Relaxed structures from a DFT study of an O vacancy near the interface of amorphous Al2O3 on amorphous InGaZn4O7

They can include metastable forms and reference structures, such as a clean host or a free molecule. Learned potentials proposed many of the starting structures, and made any amorphous part.

A periodic cell (Al52Ga11In11O154Zn44), relaxed in r2SCAN:
272
Lattice="11 0 0 0 11 0 0 0 25.5228" pbc="T T T"
Al 10.624 4.603 0.308
O 8.677 7.755 0.277
Zn 0.989 1.522 0.433
Zn 5.141 8.705 0.413
Ga 6.652 0.502 0.539
Zn 10.67 7.821 0.608
O 7.049 9.723 0.556
Zn 3.699 3.695 0.798
In 7.589 5.851 0.822
O 3.329 9.118 0.814
O 2.962 1.599 1.196
Zn 8.681 2.272 1.447
O 5.988 7.241 1.429
O 3.033 5.472 1.486
O 10.534 1.602 1.852
O 6.923 1.35 2.131
O 7.829 3.96 2.115
O 10.794 4.54 2.129
O 0.831 7.608 2.234
In 7.758 8.499 2.172
In 5.765 3.335 2.371
Zn 4.447 6.553 2.414
Zn 1.351 5.738 2.527
Zn 2.37 8.874 2.52
O 8.513 6.596 2.667
Zn 10.67 10.923 2.775
Ga 2.935 0.963 2.915
O 9.537 9.375 3.024
O 1.616 10.629 3.068
Zn 0.358 2.876 3.182
O 4.909 5.077 3.534
O 3.789 7.986 3.621
O 4.386 0.194 3.701
In 8.946 4.848 3.718
Zn 10.547 7.771 3.7
O 6.942 9.637 3.686
O 2.22 2.508 3.761
Zn 6.339 0.697 3.869
O 5.617 2.599 4.402
O 1.953 5.519 4.444
Zn 5.272 8.98 4.453
O 10.237 3.419 4.75
In 3.454 3.933 4.679
Ga 8.658 10.062 4.658
O 10.288 0.217 4.805
Zn 5.737 5.877 5.033
O 0.954 8.436 5
O 9.968 6.361 5.066
Zn 2.631 7.349 5.087
Zn 1.077 10.393 5.084
O 7.674 0.476 5.394
O 7.592 5.095 5.387
Zn 4.264 0.622 5.606
O 6.416 7.505 5.678
In 0.411 4.899 5.77
Zn 9.45 1.611 5.937
O 8.98 8.705 5.862
Ga 8.187 6.924 5.968
O 2.43 0.274 6.168
In 6.474 3.304 6.226
O 4.645 4.658 6.196
O 4.988 9.84 6.169
O 1.841 3.611 6.671
In 10.794 8.04 6.74
O 3.326 7.737 6.853
Zn 6.587 10.855 6.899
O 5.367 1.51 7.004
Zn 1.524 1.69 6.994
O 8.228 2.507 7.169
Zn 5.378 8.235 7.289
Zn 2.88 9.642 7.365
O 0.622 6.201 7.469
O 10.733 1.504 7.616
O 0.891 9.449 7.707
O 8.806 6.96 7.791
Zn 4.702 5.138 8.059
O 6.278 4.064 8.277
Zn 2.39 6.853 8.257
O 6.723 9.636 8.402
Zn 4.248 1.216 8.547
Ga 1.991 3.862 8.524
Zn 9.741 2.908 8.551
O 5.622 6.791 8.567
Zn 0.096 10.891 8.672
Zn 7.036 2.366 8.798
O 2.595 2.157 8.923
Zn 7.321 5.666 8.883
O 3.879 10.332 8.927
Zn 10.273 5.762 8.953
O 3.12 5.138 9.175
In 8.326 8.572 9.178
O 0.411 4.018 9.423
O 8.818 4.513 9.353
O 9.537 10.177 9.702
O 5.71 1.419 9.919
O 2.47 7.702 9.933
O 8.595 2.07 10.082
Zn 5.691 10.27 10.073
O 1.183 0.013 10.31
O 10.485 7.16 10.275
Zn 5.525 7.323 10.411
O 7.544 7.119 10.45
In 2.857 9.642 10.677
Ga 8.585 0.403 10.834
In 2.176 1.737 10.992
Ga 8.447 3.713 11.099
Ga 1.121 7.281 11.073
Zn 3.478 5.147 11.211
O 6.625 3.931 11.349
O 4.784 8.886 11.273
O 7.208 10.348 11.314
Ga 5.445 2.496 11.37
Zn 0.424 4.422 11.371
Zn 10.803 10.012 11.425
O 3.756 3.227 11.619
Zn 9.021 6.959 11.719
O 3.518 0.35 11.806
O 9.626 4.967 11.845
O 4.949 6.161 11.947
O 1.714 5.778 12.068
O 1.205 8.834 12.055
O 9.778 0.438 12.22
O 0.756 2.695 12.177
O 9.4 8.645 12.658
Zn 6.486 5.339 12.758
O 8.471 2.669 12.858
Zn 4.721 7.855 12.977
Zn 7.736 9.563 12.996
O 5.67 1.624 13.1
Ga 10.202 2.019 13.132
Al 4.163 0.529 13.404
O 8.007 6.223 13.633
Zn 0.014 8.571 13.685
Zn 9.673 5.291 13.792
Zn 4.292 3.299 13.918
O 3.003 7.526 13.878
Al 1.998 6.071 14.001
Ga 7.118 2.454 14.069
Zn 1.613 2.664 14.149
O 6.316 8.254 14.141
O 2.713 4.434 14.224
O 0.227 6.66 14.242
O 3.253 1.643 14.332
O 6.18 4.088 14.313
O 4.235 9.96 14.293
O 0.237 1.254 14.4
O 10.509 3.723 14.38
O 7.182 10.581 14.579
O 1.236 9.621 14.823
Al 2.855 8.927 14.917
Al 7.586 7.294 14.989
Al 5.774 9.697 15.248
Al 0.359 10.992 15.523
O 7.777 1.867 15.703
O 9.066 7.813 15.829
Al 8.115 0.162 15.915
O 9.703 10.412 15.899
Al 5.882 4.739 16.04
O 4.383 5.715 15.988
O 1.847 6.017 16.006
O 4.541 3.251 16.085
Al 10.732 3.764 16.096
Al 2.978 4.425 16.111
Al 0.193 6.697 16.067
O 1.479 3.248 16.236
O 6.953 6.322 16.326
O 5.281 0.078 16.512
O 10.075 5.413 16.587
O 3.195 8.452 16.575
O 6.387 8.874 16.71
Al 4.727 1.71 16.916
Al 9.747 8.971 16.924
O 7.329 4.095 17.001
O 0.849 0.493 17.059
O 0.343 8.199 17.058
O 9.814 2.826 17.193
Al 3.489 6.518 17.351
Al 1.576 1.963 17.488
Al 7.907 2.466 17.483
Al 8.434 5.396 17.474
O 7.736 0.021 17.673
Al 6.442 7.49 17.848
Al 1.932 8.703 17.819
O 3.242 1.464 17.867
O 3.099 4.713 17.903
O 6.054 2.222 18.037
Al 6.071 10.275 17.975
O 5.02 6.589 18.405
O 2.398 7.213 18.582
O 9.436 9.347 18.633
O 7.781 6.608 18.692
O 1.043 2.938 18.86
O 2.177 10.059 18.886
Al 10.139 3.069 19.037
O 9.104 4.561 19.021
O 8.743 1.886 19.055
O 6.024 8.856 19.089
Al 8.945 0.119 19.209
Al 3.28 0.385 19.321
O 5.062 0.185 19.375
Al 2.407 4.181 19.404
Al 5.424 2.867 19.504
O 3.712 2.866 20.035
O 6.157 4.441 20.012
O 1.09 5.308 20.025
Al 5.128 5.894 20.012
Al 9.956 8.32 19.971
Al 8.247 5.585 20.166
O 0.682 8.393 20.163
O 10.632 0.26 20.267
Al 2.045 6.964 20.297
O 3.504 5.551 20.525
Al 1.118 10.141 20.471
O 7.752 10.852 20.505
Al 5.109 8.586 20.573
O 9.47 6.751 20.711
Al 6.126 0.349 20.895
O 2.407 0.382 20.893
O 10.465 3.083 20.856
O 3.389 8.29 20.913
O 6.024 2.125 21.024
O 5.909 7.052 21.154
Al 0.509 4.39 21.385
O 9.31 9.1 21.424
Al 10.694 1.517 21.631
O 5.372 9.935 21.646
Al 6.426 3.736 21.812
Al 3.72 2.714 21.863
O 7.8 5.011 21.851
O 2.224 3.781 21.98
O 1.895 6.722 22.091
Al 8.459 10.492 22.139
Al 9.224 7.536 22.264
O 4.761 4.087 22.375
Al 3.352 5.35 22.438
O 9.242 1.089 22.521
O 0.872 10.083 22.455
Al 3.068 8.038 22.709
Al 2.19 0.36 22.754
O 0.996 1.792 22.82
O 6.877 0.247 22.948
O 3.83 1.238 22.872
O 0 4.865 22.958
O 4.294 6.775 23.13
Al 6.055 7.019 23.152
O 7.79 7.55 23.162
O 7.29 3.135 23.286
O 10.591 7.64 23.306
O 3.44 9.694 23.42
Al 5.199 10.346 23.395
Al 7.926 1.565 23.597
Al 0.847 6.363 23.595
Al 7.962 4.734 23.681
Al 10.744 9.388 23.67
Al 1.558 3.484 23.773
O 8.997 9.826 23.803
O 2.321 5.189 23.976
O 5.927 8.732 24.076
O 6.619 5.694 24.338
O 2.089 7.816 24.274
O 3.124 2.96 24.613
Al 7.786 8.767 24.603
O 2.105 0.311 24.694
Al 3.58 1.313 24.946
O 5.1 0.369 25.015
Al 2.249 9.491 24.978
O 8.978 4.681 25.134
O 0.495 3.23 25.196
O 8.073 1.423 25.305
O 0.425 9.475 25.299
O 0.379 6.126 25.399
Zn 2.595 6.409 25.472

A periodic cell (Al52Ga11In11O154Zn44), relaxed in r2SCAN:
272
Lattice="11 0 0 0 11 0 0 0 25.5228" pbc="T T T"
O 8.622 7.756 0.207
Zn 0.922 1.491 0.444
Al 10.739 4.589 0.36
Zn 5.083 8.732 0.457
Ga 6.646 0.522 0.574
In 7.629 5.831 0.6
Zn 10.619 7.819 0.588
O 7.043 9.748 0.602
O 3.245 9.083 0.794
Zn 3.736 3.718 0.874
O 2.904 1.637 1.274
Zn 8.674 2.284 1.445
O 3.043 5.506 1.449
O 6.002 7.203 1.366
O 10.513 1.603 1.857
O 7.834 4.002 2.025
O 10.885 4.512 2.142
O 6.947 1.368 2.166
O 0.804 7.607 2.209
In 7.736 8.44 2.158
In 5.792 3.357 2.4
Zn 4.474 6.553 2.396
Zn 1.392 5.771 2.545
O 8.615 6.575 2.547
Zn 2.332 8.87 2.524
Zn 10.644 10.916 2.791
Ga 2.902 0.959 2.976
O 9.509 9.366 3.01
O 1.589 10.624 3.088
Zn 0.355 2.858 3.217
O 4.869 5.079 3.548
O 3.781 7.983 3.6
O 4.379 0.197 3.715
In 8.922 4.865 3.68
Zn 10.513 7.751 3.668
O 6.923 9.599 3.672
O 2.196 2.492 3.835
Zn 6.329 0.697 3.883
O 5.642 2.607 4.408
O 1.94 5.524 4.456
Zn 5.255 8.976 4.458
Ga 8.625 10.037 4.643
O 10.195 3.43 4.732
In 3.425 3.936 4.716
O 10.26 0.205 4.806
Zn 5.701 5.876 5.048
O 0.93 8.418 4.975
O 9.938 6.359 5.057
Zn 2.621 7.358 5.08
Zn 1.041 10.373 5.121
O 7.652 0.449 5.396
O 7.568 5.097 5.351
Zn 4.255 0.612 5.626
O 6.392 7.498 5.688
In 0.378 4.896 5.764
Zn 9.423 1.583 5.948
O 8.952 8.695 5.862
Ga 8.162 6.915 5.973
O 2.417 0.271 6.164
In 6.471 3.304 6.235
O 4.635 4.649 6.216
O 4.977 9.832 6.175
O 1.82 3.619 6.667
In 10.772 8.028 6.719
O 3.305 7.739 6.849
Zn 6.573 10.847 6.912
O 5.358 1.508 7.01
Zn 1.517 1.69 6.996
O 8.216 2.496 7.175
Zn 5.359 8.233 7.303
Zn 2.861 9.641 7.372
O 0.598 6.199 7.463
O 10.72 1.508 7.611
O 0.856 9.475 7.647
O 8.783 6.946 7.792
Zn 4.695 5.127 8.082
Zn 2.374 6.841 8.247
O 6.277 4.063 8.282
O 6.708 9.629 8.413
Ga 1.979 3.861 8.524
Zn 4.241 1.216 8.559
Zn 9.734 2.906 8.559
O 5.608 6.787 8.574
Zn 0.082 10.891 8.668
Zn 7.029 2.365 8.812
O 2.576 2.148 8.903
Zn 7.316 5.665 8.894
O 3.865 10.329 8.926
Zn 10.261 5.758 8.96
O 3.103 5.141 9.175
In 8.316 8.564 9.179
O 0.401 4.02 9.424
O 8.81 4.506 9.362
O 9.524 10.174 9.696
O 5.704 1.414 9.927
O 2.435 7.713 9.912
O 8.59 2.068 10.094
Zn 5.68 10.267 10.087
O 1.171 0.008 10.301
O 10.469 7.159 10.28
Zn 5.518 7.314 10.421
O 7.536 7.114 10.454
In 2.847 9.637 10.68
Ga 8.574 0.395 10.833
In 2.169 1.732 10.987
Ga 8.44 3.708 11.113
Ga 1.109 7.278 11.074
Zn 3.471 5.136 11.225
O 4.77 8.877 11.272
O 7.198 10.347 11.324
Ga 5.43 2.491 11.383
O 6.618 3.922 11.358
Zn 0.416 4.422 11.376
Zn 10.792 10.002 11.419
O 3.735 3.215 11.565
Zn 9.007 6.962 11.732
O 3.516 0.343 11.8
O 9.618 4.963 11.852
O 4.943 6.155 11.958
O 1.709 5.779 12.071
O 1.2 8.833 12.052
O 9.77 0.429 12.216
O 0.735 2.686 12.163
O 9.398 8.655 12.658
Zn 6.477 5.324 12.771
O 8.468 2.67 12.892
Zn 4.727 7.857 12.984
Zn 7.735 9.577 13.013
O 5.66 1.626 13.117
Ga 10.194 2.003 13.128
Al 4.139 0.545 13.406
O 8.002 6.232 13.624
Zn 0.012 8.589 13.689
Zn 9.671 5.298 13.8
O 3.006 7.542 13.878
Zn 4.309 3.282 13.996
Al 2.005 6.08 14.009
Ga 7.117 2.433 14.106
Zn 1.585 2.7 14.139
O 6.325 8.301 14.121
O 2.733 4.441 14.227
O 0.224 6.68 14.238
O 3.21 1.675 14.285
O 6.181 4.077 14.328
O 4.227 9.993 14.318
O 0.213 1.271 14.418
O 10.55 3.753 14.386
O 7.201 10.612 14.602
O 1.235 9.637 14.82
Al 2.854 8.94 14.923
Al 7.571 7.311 14.974
Al 5.773 9.748 15.252
Al 0.365 0.006 15.537
O 7.786 1.878 15.757
O 9.027 7.845 15.84
O 9.715 10.432 15.946
Al 8.121 0.171 15.962
Al 5.892 4.755 16.048
O 4.378 5.714 15.99
O 1.845 6.022 15.988
Al 10.764 3.781 16.104
Al 2.985 4.434 16.121
Al 0.204 6.71 16.06
O 4.581 3.244 16.15
O 1.502 3.257 16.256
O 6.907 6.339 16.282
O 5.321 0.149 16.546
O 10.094 5.429 16.588
O 3.186 8.455 16.578
O 6.311 8.872 16.704
O 7.361 4.121 16.986
Al 9.733 8.974 16.952
O 0.909 0.509 17.051
Al 4.811 1.765 17.089
O 0.333 8.204 17.052
O 9.85 2.852 17.212
Al 3.498 6.519 17.365
Al 1.614 1.977 17.511
Al 7.953 2.514 17.518
Al 8.48 5.397 17.479
O 7.733 10.972 17.707
Al 6.434 7.468 17.819
Al 1.918 8.696 17.811
O 3.27 1.499 17.946
O 3.086 4.744 17.898
Al 6.065 10.232 17.973
O 6.144 2.292 18.208
O 5.019 6.579 18.424
O 7.788 6.607 18.623
O 2.391 7.214 18.581
O 9.454 9.358 18.666
O 1.083 2.923 18.907
O 2.16 10.046 18.88
O 9.116 4.537 19.04
O 8.795 1.864 19.058
Al 10.178 3.06 19.06
O 6.05 8.815 19.105
Al 8.94 0.1 19.228
O 5.046 0.084 19.329
Al 3.283 0.337 19.31
Al 2.503 4.178 19.421
Al 5.665 3.05 19.704
O 3.879 3.066 20.047
O 1.146 5.269 20.034
Al 9.955 8.357 20.028
O 6.408 4.647 20.075
Al 8.162 5.558 20.13
Al 5.176 5.938 20.056
O 0.685 8.383 20.176
O 10.656 0.229 20.276
Al 2.024 6.963 20.288
Al 1.142 10.119 20.478
O 7.737 10.863 20.535
O 3.549 5.602 20.575
O 9.396 6.795 20.593
Al 5.075 8.627 20.57
Al 6.081 0.33 20.833
O 2.449 0.359 20.9
O 10.487 3.042 20.906
O 3.344 8.321 20.913
O 5.803 2.032 21.153
O 5.868 7.119 21.224
Al 0.622 4.3 21.369
O 9.305 9.078 21.513
Al 10.732 1.445 21.647
O 5.346 9.96 21.668
Al 4.127 2.639 21.837
O 2.293 3.748 22.008
O 8.086 5.378 22.077
O 1.823 6.702 22.078
Al 9.005 7.381 22.22
Al 8.412 10.471 22.182
Al 3.322 5.356 22.441
O 0.865 10.058 22.447
O 9.262 1.063 22.525
O 4.842 4.169 22.519
Al 2.977 8.075 22.686
Al 2.24 0.324 22.762
O 1.043 1.76 22.837
O 10.794 4.869 22.841
O 3.897 1.19 22.927
Al 6.525 4.526 22.907
O 6.861 0.275 23.023
O 7.741 3.276 23.241
O 4.192 6.832 23.157
Al 5.929 7.24 23.19
O 7.628 7.804 23.151
Al 9.11 4.487 23.299
O 10.427 7.537 23.272
O 3.342 9.738 23.404
Al 5.112 10.483 23.397
Al 7.947 1.577 23.583
Al 0.791 6.393 23.585
Al 10.651 9.315 23.576
Al 1.752 3.349 23.791
O 2.224 5.153 23.946
O 8.978 9.903 23.863
O 5.778 8.851 24.145
O 6.432 5.728 24.196
O 1.996 7.818 24.23
Al 7.732 8.878 24.617
O 3.26 2.954 24.674
O 2.078 0.328 24.758
Al 2.156 9.488 24.965
O 5.064 0.381 25.116
Al 3.553 1.292 25.102
O 0.552 3.222 25.135
O 9.142 4.699 25.067
O 0.346 9.445 25.227
O 8.007 1.494 25.304
O 0.39 6.134 25.387
Zn 2.585 6.419 25.421

A periodic cell (Al52Ga11In11O154Zn44, charge +1, net moment 1 μB), relaxed in r2SCAN:
272
Lattice="11 0 0 0 11 0 0 0 25.5228" pbc="T T T"
Al 3.647 1.39 0.049
Zn 3.375 4.484 0.079
O 8.557 7.744 0.176
Zn 0.536 1.339 0.265
Al 10.742 4.576 0.354
Zn 5.075 8.68 0.441
Zn 2.202 7.106 0.456
Zn 10.509 7.898 0.486
Ga 6.643 0.523 0.556
In 7.58 5.802 0.566
O 7.016 9.75 0.614
O 3.192 8.928 0.797
O 3.012 5.691 1.441
O 6.018 7.185 1.396
Zn 8.591 2.338 1.459
O 3.943 1.901 1.707
O 10.396 1.58 1.839
O 7.683 4.041 2
O 10.892 4.473 2.129
O 0.88 7.622 2.086
O 6.878 1.387 2.163
In 7.741 8.423 2.152
Zn 4.511 6.529 2.439
In 5.652 3.207 2.478
Zn 1.354 5.718 2.62
O 8.772 6.613 2.553
Zn 2.358 8.947 2.682
Zn 10.716 10.913 2.833
O 9.527 9.378 2.961
O 1.662 10.727 2.966
Ga 3.036 0.979 3.076
Zn 0.322 2.792 3.191
O 4.781 4.914 3.459
Zn 10.467 7.689 3.544
In 8.897 4.839 3.647
O 3.784 7.931 3.627
O 6.936 9.559 3.674
O 4.401 -0.001 3.814
O 2.154 2.463 3.816
Zn 6.327 0.583 3.871
O 5.489 2.478 4.475
O 1.896 5.495 4.485
Zn 5.239 8.97 4.486
Ga 8.648 10.012 4.621
O 10.163 3.387 4.698
O 10.281 0.176 4.806
In 3.332 3.877 4.802
O 0.909 8.393 4.834
Zn 5.675 5.787 4.958
O 9.921 6.314 5.07
Zn 2.588 7.321 5.092
O 7.525 5.033 5.283
Zn 0.978 10.327 5.336
O 7.667 0.422 5.377
O 6.351 7.418 5.622
Zn 4.337 0.606 5.689
In 0.321 4.831 5.785
O 8.927 8.652 5.826
Zn 9.431 1.576 5.928
Ga 8.125 6.877 5.949
O 2.479 0.289 6.154
In 6.465 3.259 6.231
O 4.632 4.639 6.19
O 5.018 9.791 6.237
In 10.757 7.949 6.621
O 1.832 3.599 6.656
O 3.281 7.729 6.834
Zn 6.643 10.798 6.936
Zn 1.55 1.655 7.044
O 5.438 1.467 7.084
O 8.227 2.485 7.154
Zn 5.393 8.182 7.297
O 0.59 6.175 7.449
O 0.808 9.548 7.389
Zn 2.928 9.634 7.355
O 10.732 1.491 7.59
O 8.754 6.896 7.759
Zn 4.703 5.105 8.068
Zn 2.378 6.807 8.229
O 6.277 4.035 8.263
O 6.759 9.582 8.428
Zn 9.734 2.874 8.549
Ga 1.993 3.849 8.527
Zn 4.262 1.19 8.596
O 5.608 6.759 8.567
Zn 0.081 10.843 8.627
Zn 7.021 2.329 8.801
O 2.591 2.134 8.889
Zn 7.322 5.63 8.883
O 3.877 10.305 8.934
Zn 10.256 5.73 8.957
O 3.113 5.135 9.165
In 8.365 8.507 9.193
O 0.41 4.003 9.411
O 8.815 4.471 9.351
O 9.551 10.143 9.68
O 2.359 7.745 9.85
O 5.718 1.377 9.952
O 8.59 2.036 10.073
Zn 5.71 10.222 10.082
O 1.188 10.974 10.245
O 10.435 7.16 10.253
O 7.54 7.066 10.449
Zn 5.536 7.279 10.42
In 2.863 9.61 10.689
Ga 8.588 0.366 10.817
In 2.164 1.699 10.976
Ga 1.082 7.269 11.05
Ga 8.444 3.675 11.103
Zn 3.475 5.105 11.237
O 6.623 3.9 11.35
O 4.778 8.842 11.264
O 7.222 10.311 11.32
Ga 5.435 2.47 11.39
Zn 0.424 4.394 11.369
Zn 10.816 9.995 11.402
O 3.732 3.183 11.541
Zn 8.997 6.938 11.749
O 3.49 0.314 11.823
O 9.625 4.935 11.837
O 1.706 5.772 12.038
O 4.949 6.128 11.955
O 1.203 8.814 12.045
O 9.791 0.413 12.193
O 0.744 2.66 12.16
O 9.406 8.633 12.661
Zn 6.486 5.298 12.765
O 8.469 2.633 12.875
Zn 4.746 7.83 12.987
Zn 7.753 9.567 13.017
O 5.656 1.609 13.125
Ga 10.2 1.979 13.128
Al 4.137 0.525 13.419
O 8.014 6.211 13.615
Zn 0.023 8.579 13.683
Zn 9.679 5.263 13.783
O 3.011 7.523 13.857
Zn 4.321 3.263 14.01
Al 2.001 6.067 13.99
Ga 7.128 2.411 14.101
Zn 1.594 2.669 14.132
O 6.343 8.285 14.126
O 2.736 4.427 14.203
O 0.217 6.657 14.209
O 3.222 1.656 14.312
O 6.201 4.059 14.326
O 4.24 9.97 14.327
O 0.223 1.231 14.41
O 10.532 3.708 14.381
O 7.217 10.602 14.604
O 1.246 9.604 14.842
Al 2.869 8.908 14.919
Al 7.596 7.292 14.968
Al 5.792 9.729 15.251
Al 0.375 10.982 15.548
O 7.804 1.865 15.755
O 9.066 7.804 15.844
Al 8.136 0.157 15.967
Al 5.903 4.748 16.042
O 4.384 5.708 15.974
O 1.832 6.011 15.96
Al 0.183 6.697 16.032
O 9.724 10.403 15.966
O 4.594 3.248 16.141
Al 10.759 3.755 16.098
Al 2.976 4.443 16.097
O 1.501 3.252 16.239
O 6.917 6.329 16.274
O 5.33 0.134 16.55
O 10.098 5.4 16.575
O 3.211 8.401 16.569
O 6.36 8.871 16.71
O 7.376 4.115 16.999
Al 9.743 8.944 16.973
O 0.906 0.512 17.06
Al 4.829 1.764 17.064
O 0.34 8.168 17.066
O 9.858 2.833 17.23
Al 3.527 6.506 17.363
Al 1.619 1.982 17.495
Al 7.969 2.499 17.514
Al 8.499 5.39 17.474
O 7.744 10.983 17.721
Al 6.443 7.454 17.811
Al 1.934 8.639 17.792
O 3.283 1.508 17.916
O 3.079 4.746 17.875
Al 6.078 10.227 17.977
O 6.159 2.292 18.185
O 5.051 6.527 18.415
O 7.807 6.606 18.609
O 2.444 7.2 18.61
O 9.452 9.349 18.687
O 2.188 10.007 18.829
O 1.098 2.93 18.898
O 8.79 1.872 19.09
Al 10.192 3.05 19.077
O 9.154 4.547 19.064
O 5.999 8.8 19.099
Al 8.938 0.101 19.233
Al 3.304 0.313 19.227
O 5.063 0.092 19.331
Al 2.498 4.174 19.39
Al 5.714 3.081 19.669
O 3.927 3.13 20.02
O 1.164 5.269 20.048
O 6.446 4.678 20.128
Al 8.185 5.585 20.114
Al 5.183 5.951 20.069
Al 9.973 8.387 20.066
O 0.702 8.362 20.165
O 10.658 0.213 20.252
Al 2.044 6.955 20.315
Al 1.156 10.104 20.403
O 3.559 5.638 20.611
O 9.366 6.85 20.6
Al 5.041 8.655 20.585
O 7.741 10.811 20.551
O 2.419 0.401 20.773
Al 6.089 0.35 20.848
O 10.554 3.003 20.938
O 3.302 8.374 20.972
O 5.875 2.077 21.112
O 5.845 7.148 21.231
Al 0.648 4.305 21.384
O 9.431 9.107 21.617
Al 10.766 1.389 21.656
O 5.313 9.987 21.686
Al 4.192 2.677 21.782
O 2.294 3.718 22.026
O 8.147 5.439 22.119
O 1.834 6.666 22.13
Al 8.401 10.467 22.205
Al 8.993 7.338 22.259
O 0.914 10.071 22.37
O 9.286 1.058 22.54
O 4.85 4.192 22.547
Al 3.325 5.387 22.47
Al 2.355 0.322 22.565
O 3.952 1.186 22.739
Al 2.936 8.118 22.74
O 1.099 1.637 22.919
Al 6.553 4.57 22.867
O 10.841 4.842 22.879
O 6.852 0.32 23
O 7.593 7.881 23.105
O 7.76 3.304 23.209
O 4.169 6.888 23.177
Al 5.898 7.295 23.168
Al 9.148 4.486 23.309
O 10.421 7.495 23.315
Al 10.626 9.313 23.438
Al 5.074 10.607 23.395
O 3.25 9.882 23.479
Al 7.95 1.606 23.567
Al 0.852 6.386 23.659
Al 1.749 3.233 23.759
O 8.955 9.924 23.888
O 2.289 5.09 24.029
O 5.734 8.906 24.141
O 6.416 5.768 24.164
O 1.922 7.907 24.233
Al 7.689 8.911 24.603
O 3.241 2.843 24.717
Al 2.12 9.633 25.015
O 5.062 0.444 25.091
O 0.527 3.181 25.111
O 9.144 4.688 25.077
O 0.295 9.572 25.134
O 7.99 1.523 25.296
O 2.179 0.415 25.417
O 0.373 6.149 25.42
